Relaxed structures from a DFT study of Al(CH3CH(CH2)CH3)(CH2CHCH2) adsorbed on Al/Co-terminated CoAl(110)

They can include metastable forms and reference structures, such as a clean host or a free molecule. Learned potentials proposed many of the starting structures, and made any amorphous part.

A slab (Al33C7Co32H14), relaxed in rev-vdW-DF2 with the first 32 atoms held:
86
Lattice="9.8332 0 0 -3.2777 9.2708 0 0 0 25" pbc="T T F"
Al 0 0 6
Co 2.458 0 6
Al 4.917 0 6
Co 7.375 0 6
Co -0.819 2.318 6
Al 1.639 2.318 6
Co 4.097 2.318 6
Al 6.555 2.318 6
Al -1.639 4.635 6
Co 0.819 4.635 6
Al 3.278 4.635 6
Co 5.736 4.635 6
Co -2.458 6.953 6
Al 0 6.953 6
Co 2.458 6.953 6
Al 4.917 6.953 6
Co 0.819 1.159 8.007
Al 3.278 1.159 8.007
Co 5.736 1.159 8.007
Al 8.194 1.159 8.007
Al 0 3.477 8.007
Co 2.458 3.477 8.007
Al 4.917 3.477 8.007
Co 7.375 3.477 8.007
Co -0.819 5.794 8.007
Al 1.639 5.794 8.007
Co 4.097 5.794 8.007
Al 6.555 5.794 8.007
Al -1.639 8.112 8.007
Co 0.819 8.112 8.007
Al 3.278 8.112 8.007
Co 5.736 8.112 8.007
Al 0.004 0 9.987
Co 2.47 0.001 10.013
Co 7.376 0.008 10.001
Al 1.627 2.328 10.022
Co 4.108 2.3 10.019
Co 9.001 2.32 9.988
Co 0.815 4.645 9.991
Al 3.276 4.632 10.004
Co 5.731 4.626 10.001
Al 8.186 4.64 10.007
Al 4.932 6.941 10.018
Co -2.448 6.955 9.992
Al 0.003 6.961 10.044
Co 2.448 6.952 10.003
Al 1.65 9.264 10.016
Al 6.547 2.311 10.055
Co 0.786 1.146 11.948
Co 7.372 3.513 11.948
Co -0.848 5.785 11.942
Co 4.074 5.752 11.941
Co 5.786 8.155 11.92
Co 2.443 3.501 11.968
Al 3.382 8.053 12.022
Co 0.886 8.164 12.042
Co 5.687 1.07 12.093
Al 3.245 1.193 12.065
Al 8.181 1.175 12.126
Al -0.012 3.48 12.077
Al 4.903 3.462 12.134
Al 1.62 5.794 12.145
Al 6.53 5.819 12.13
Al -1.623 8.12 12.126
C 4.556 0.271 13.709
H 1.052 8.382 13.738
C 5.958 0.517 14.013
Al 1.796 2.168 13.966
H 3.294 8.909 14.274
C 3.473 1.014 14.49
H -0.686 3.725 14.644
H 6.186 1.357 14.679
H 2.946 0.281 15.13
H 3.968 1.753 15.148
H 1.339 5.167 15.113
C -0.187 3.691 15.639
C 0.82 2.531 15.657
H -0.181 5.877 15.714
C 0.518 5.034 15.837
H 0.293 1.575 15.854
H 7.981 2.565 16.49
H 1.533 2.662 16.493
H 7.799 4.334 16.621
C 8.525 3.506 16.667
H 0.955 5.093 16.848
H -0.897 3.468 17.689

A slab (Al33C7Co32H14), relaxed in rev-vdW-DF2 with the first 32 atoms held:
86
Lattice="9.8332 0 0 -3.2777 9.2708 0 0 0 25" pbc="T T F"
Al 0 0 6
Co 2.458 0 6
Al 4.917 0 6
Co 7.375 0 6
Co -0.819 2.318 6
Al 1.639 2.318 6
Co 4.097 2.318 6
Al 6.555 2.318 6
Al -1.639 4.635 6
Co 0.819 4.635 6
Al 3.278 4.635 6
Co 5.736 4.635 6
Co -2.458 6.953 6
Al 0 6.953 6
Co 2.458 6.953 6
Al 4.917 6.953 6
Co 0.819 1.159 8.007
Al 3.278 1.159 8.007
Co 5.736 1.159 8.007
Al 8.194 1.159 8.007
Al 0 3.477 8.007
Co 2.458 3.477 8.007
Al 4.917 3.477 8.007
Co 7.375 3.477 8.007
Co -0.819 5.794 8.007
Al 1.639 5.794 8.007
Co 4.097 5.794 8.007
Al 6.555 5.794 8.007
Al -1.639 8.112 8.007
Co 0.819 8.112 8.007
Al 3.278 8.112 8.007
Co 5.736 8.112 8.007
Co 2.442 0.01 10.001
Co -0.804 2.303 10.011
Al 1.628 2.304 10.046
Co 4.083 2.325 9.987
Al 6.544 2.326 10.009
Co 0.828 4.623 9.99
Al 3.283 4.644 10.005
Co 5.731 4.645 9.999
Al 8.189 4.638 10.007
Al 0.008 6.942 10.006
Co 2.464 6.948 9.991
Al 4.918 6.96 10.049
Co 7.353 6.968 10.004
Al 1.645 9.268 10
Co 4.125 9.262 10.003
Al 0.006 0.003 10.077
Co 5.734 1.15 11.917
Co 2.46 3.483 11.949
Co 7.355 3.491 11.938
Co -0.831 5.796 11.921
Co 4.071 5.774 11.949
Co 0.833 8.099 11.928
Al 3.329 1.135 12.049
Al -1.572 8.077 12.04
Al 8.13 1.192 12.06
Al -0.043 3.514 12.065
Al 4.905 3.459 12.15
Al 6.561 5.799 12.116
Al 3.247 8.112 12.069
Co 5.744 8.132 12.138
Co 0.819 1.144 12.233
Al 1.615 5.775 12.16
Al 1.842 2.574 13.937
C 5.831 9.05 14.031
C 5.855 7.619 14.122
H 8.163 0.265 14.322
C 0.482 0.624 14.256
H 4.952 7.12 14.486
H 6.777 7.157 14.499
H 1.302 0.031 14.695
H 0.205 1.403 14.995
H 4.73 2.629 15.051
H 3.342 4.722 15.258
C 2.107 3.04 15.837
C 4.624 3.174 16.005
H 1.172 3.552 16.143
H 5.501 3.831 16.108
C 3.317 3.966 16.069
H 2.185 2.143 16.48
H 4.66 2.426 16.816
C 3.205 4.721 17.397
H 2.29 5.332 17.431
H 4.067 5.39 17.55
H 3.171 4.015 18.243

A slab (Al33C7Co32H14), relaxed in rev-vdW-DF2 with the first 32 atoms held:
86
Lattice="9.8332 0 0 -3.2777 9.2708 0 0 0 25" pbc="T T F"
Al 0 0 6
Co 2.458 0 6
Al 4.917 0 6
Co 7.375 0 6
Co -0.819 2.318 6
Al 1.639 2.318 6
Co 4.097 2.318 6
Al 6.555 2.318 6
Al -1.639 4.635 6
Co 0.819 4.635 6
Al 3.278 4.635 6
Co 5.736 4.635 6
Co -2.458 6.953 6
Al 0 6.953 6
Co 2.458 6.953 6
Al 4.917 6.953 6
Co 0.819 1.159 8.007
Al 3.278 1.159 8.007
Co 5.736 1.159 8.007
Al 8.194 1.159 8.007
Al 0 3.477 8.007
Co 2.458 3.477 8.007
Al 4.917 3.477 8.007
Co 7.375 3.477 8.007
Co -0.819 5.794 8.007
Al 1.639 5.794 8.007
Co 4.097 5.794 8.007
Al 6.555 5.794 8.007
Al -1.639 8.112 8.007
Co 0.819 8.112 8.007
Al 3.278 8.112 8.007
Co 5.736 8.112 8.007
Al -0.002 0.006 9.999
Al 4.921 0.009 10.022
Co 7.362 0.014 10.004
Al 1.654 2.305 10.015
Co 4.112 2.314 10.005
Co 9.006 2.333 9.999
Al -1.639 4.641 10.024
Co 0.806 4.635 10.004
Al 3.28 4.635 10.002
Co 5.75 4.627 9.995
Co -2.452 6.95 10.001
Co 2.441 6.957 9.989
Al 4.899 6.962 10.012
Co -0.809 9.255 9.987
Al 6.56 2.326 10.058
Al -0.013 6.93 10.056
Co 0.795 1.133 11.925
Co 2.496 3.489 11.932
Co 4.071 5.777 11.926
Co 5.726 8.157 11.927
Co 5.721 1.148 12.001
Co 7.409 3.573 12.046
Al 6.463 5.872 12.032
Co 0.817 8.113 11.969
Al 3.239 1.145 12.12
Al 8.192 1.182 12.102
Al 0.095 3.429 12.058
Al 4.931 3.49 12.124
Co -0.883 5.706 12.133
Al 1.642 5.801 12.102
Al -1.641 8.115 12.098
Al 3.264 8.079 12.126
C -1.253 4.377 13.677
H 7.557 3.807 13.763
H 5.65 1.11 14.089
H -0.484 3.764 14.195
C -1.323 5.733 14.191
Al 0.609 7.95 14.258
H 7.496 6.112 14.39
C -0.283 6.325 15.08
H 3.726 8.535 15.145
C 5.621 0.962 15.223
H 0.551 5.612 15.236
H 7.806 0.843 15.293
H 4.651 2.903 15.466
C 4.406 0.099 15.561
C 6.923 0.263 15.606
H 3.495 0.731 15.617
H 6.431 2.967 15.572
C 5.543 2.365 15.826
H -0.702 6.579 16.07
H 1.251 8.931 16.568
H 6.973 0.131 16.7
H 5.48 2.303 16.925

A slab (Al33C7Co32H14), relaxed in rev-vdW-DF2 with the first 32 atoms held:
86
Lattice="9.8332 0 0 -3.2777 9.2708 0 0 0 25" pbc="T T F"
Al 0 0 6
Co 2.458 0 6
Al 4.917 0 6
Co 7.375 0 6
Co -0.819 2.318 6
Al 1.639 2.318 6
Co 4.097 2.318 6
Al 6.555 2.318 6
Al -1.639 4.635 6
Co 0.819 4.635 6
Al 3.278 4.635 6
Co 5.736 4.635 6
Co -2.458 6.953 6
Al 0 6.953 6
Co 2.458 6.953 6
Al 4.917 6.953 6
Co 0.819 1.159 8.007
Al 3.278 1.159 8.007
Co 5.736 1.159 8.007
Al 8.194 1.159 8.007
Al 0 3.477 8.007
Co 2.458 3.477 8.007
Al 4.917 3.477 8.007
Co 7.375 3.477 8.007
Co -0.819 5.794 8.007
Al 1.639 5.794 8.007
Co 4.097 5.794 8.007
Al 6.555 5.794 8.007
Al -1.639 8.112 8.007
Co 0.819 8.112 8.007
Al 3.278 8.112 8.007
Co 5.736 8.112 8.007
Co 7.365 0.001 9.998
Al 9.822 0.008 10.009
Al 1.642 2.314 10
Co 4.104 2.315 9.989
Al 6.549 2.311 10.006
Co 9.002 2.33 9.988
Co 0.805 4.646 10.001
Al 3.291 4.632 10.005
Co 5.752 4.632 9.991
Al -1.629 4.65 10.049
Co -2.44 6.943 10.011
Co 2.438 6.968 10.005
Al 4.913 6.957 10.008
Co -0.802 9.248 10.003
Al 1.634 9.267 10.043
Al -0.002 6.946 10.079
Co 0.826 1.163 11.917
Co 5.742 1.186 11.944
Co 2.475 3.469 11.928
Co 4.093 5.802 11.92
Co 5.718 8.125 11.939
Co 7.37 3.472 11.956
Al 1.692 5.743 12.041
Al 3.264 1.19 12.064
Al 8.207 1.174 12.143
Al 0.04 3.438 12.053
Al 4.926 3.505 12.15
Al 6.51 5.82 12.075
Co 0.811 8.107 12.129
Al 3.279 8.101 12.113
Al -1.689 8.159 12.06
Co -0.802 5.803 12.244
Al 8.009 4.304 13.957
C 0.016 7.767 14.034
C 1.385 8.188 14.104
C -0.406 6.357 14.238
H -0.738 8.512 14.332
H 2.116 7.457 14.475
H 1.582 9.202 14.464
H 0.409 5.761 14.681
H -1.252 6.358 14.948
H 6.003 2.207 14.97
H 8.493 1.462 15.057
C 7.911 4.091 15.929
C 8.451 1.623 16.149
C 6.042 2.368 16.061
H 5.323 3.165 16.306
H -0.927 4.353 16.335
H 7.23 4.89 16.284
H -0.363 1.868 16.485
C 7.461 2.735 16.503
H 8.16 0.665 16.609
H 5.702 1.441 16.551
H 7.451 2.829 17.606

A slab (Al33C7Co32H14), relaxed in rev-vdW-DF2 with the first 32 atoms held:
86
Lattice="9.8332 0 0 -3.2777 9.2708 0 0 0 25" pbc="T T F"
Al 0 0 6
Co 2.458 0 6
Al 4.917 0 6
Co 7.375 0 6
Co -0.819 2.318 6
Al 1.639 2.318 6
Co 4.097 2.318 6
Al 6.555 2.318 6
Al -1.639 4.635 6
Co 0.819 4.635 6
Al 3.278 4.635 6
Co 5.736 4.635 6
Co -2.458 6.953 6
Al 0 6.953 6
Co 2.458 6.953 6
Al 4.917 6.953 6
Co 0.819 1.159 8.007
Al 3.278 1.159 8.007
Co 5.736 1.159 8.007
Al 8.194 1.159 8.007
Al 0 3.477 8.007
Co 2.458 3.477 8.007
Al 4.917 3.477 8.007
Co 7.375 3.477 8.007
Co -0.819 5.794 8.007
Al 1.639 5.794 8.007
Co 4.097 5.794 8.007
Al 6.555 5.794 8.007
Al -1.639 8.112 8.007
Co 0.819 8.112 8.007
Al 3.278 8.112 8.007
Co 5.736 8.112 8.007
Al 0.004 0.001 9.989
Co 2.47 0 10.014
Co 7.377 0.009 10.002
Al 1.626 2.327 10.021
Co 4.108 2.3 10.018
Co 9.001 2.32 9.989
Co 0.815 4.645 9.991
Al 3.277 4.633 10.001
Co 5.731 4.626 10
Al 8.186 4.64 10.008
Al 4.932 6.942 10.018
Co -2.448 6.955 9.992
Al 0.003 6.96 10.045
Co 2.448 6.952 10.003
Al 1.65 9.264 10.016
Al 6.547 2.311 10.055
Co 7.372 3.514 11.948
Co -0.848 5.784 11.945
Co 4.075 5.753 11.939
Co 5.786 8.156 11.921
Co 0.787 1.149 11.953
Co 2.446 3.503 11.961
Al 3.382 8.053 12.022
Co 0.885 8.164 12.043
Co 5.687 1.069 12.094
Al 3.245 1.194 12.064
Al 8.181 1.177 12.128
Al -0.012 3.48 12.08
Al 4.903 3.462 12.133
Al 1.62 5.794 12.143
Al 6.529 5.819 12.131
Al -1.624 8.119 12.126
C 4.553 0.269 13.71
H 1.051 8.38 13.738
C 5.956 0.514 14.013
Al 1.816 2.2 13.965
H 3.291 8.906 14.274
C 3.473 1.015 14.49
H 6.185 1.354 14.679
H -0.4 4.128 14.685
H 2.934 0.283 15.121
H 1.849 5.176 15.134
H 3.968 1.744 15.157
C 0.873 2.656 15.653
C 0.095 3.983 15.672
H 0.176 1.808 15.805
H 0.502 6.128 15.812
C 1.039 5.168 15.883
H 1.58 2.624 16.504
H 8.096 3.163 16.528
C -1.025 3.982 16.716
H -1.586 4.931 16.702
H 1.509 5.112 16.879
H -0.613 3.843 17.729
